Relaxed structures: Fm-3m ScSb(100) on Pnma Co2Si(001)

7 cells of ScSb(100) on 7 of Co2Si(001), with [001] along [1-10]; the film is strained by +3.1% and −1.2% in the plane and −0.1% along its normal. The learned potential PET-MAD placed the film on the substrate, for up to three pairs of terminations. DFT then relaxed up to 6 Å on each side of the interface, with the rest of the substrate held and the rest of the film rigid, and the same atoms of each slab alone.

The strained slab of Fm-3m ScSb(100) alone (28 Sb and 28 Sc atoms), relaxed in r2SCAN+rVV10:
56
Lattice="3.6593 4.7977 0 -14.6371 14.3931 0 0 0 22.4" pbc="T T F"
Sb 0.612 3.193 6.694
Sb -4.093 6.62 6.694
Sb 0.089 7.306 6.694
Sb -8.797 10.047 6.694
Sb -4.615 10.733 6.694
Sb -13.502 13.474 6.694
Sb -9.32 14.16 6.694
Sc -1.74 4.908 6.961
Sc 2.442 5.593 6.961
Sc -6.445 8.335 6.961
Sc -2.263 9.02 6.961
Sc -11.15 11.761 6.961
Sc -6.968 12.447 6.961
Sc -11.673 15.874 6.961
Sc 0.611 3.192 9.68
Sc -4.093 6.619 9.68
Sc 0.089 7.304 9.68
Sc -8.798 10.046 9.68
Sc -4.616 10.731 9.68
Sc -13.503 13.472 9.68
Sc -9.321 14.158 9.68
Sb -1.741 4.905 9.797
Sb 2.441 5.59 9.797
Sb -6.446 8.332 9.797
Sb -2.264 9.017 9.797
Sb -11.151 11.759 9.797
Sb -6.969 12.444 9.797
Sb -11.674 15.871 9.797
Sb 0.61 3.188 12.625
Sb -4.095 6.615 12.625
Sb 0.087 7.3 12.625
Sb -8.8 10.042 12.625
Sb -4.617 10.727 12.625
Sb -13.504 13.469 12.625
Sb -9.322 14.154 12.625
Sc -1.74 4.903 12.714
Sc 2.442 5.588 12.714
Sc -6.445 8.329 12.714
Sc -2.263 9.015 12.714
Sc -11.15 11.756 12.714
Sc -6.968 12.442 12.714
Sc -11.673 15.869 12.714
Sc 0.609 3.193 15.446
Sc -4.095 6.62 15.446
Sc 0.087 7.306 15.446
Sc -8.8 10.047 15.446
Sc -4.618 10.733 15.446
Sc -13.505 13.474 15.446
Sc -9.323 14.16 15.446
Sb -1.741 4.904 15.733
Sb 2.441 5.59 15.733
Sb -6.446 8.331 15.733
Sb -2.264 9.017 15.733
Sb -11.15 11.758 15.733
Sb -6.968 12.443 15.733
Sb -11.673 15.87 15.733
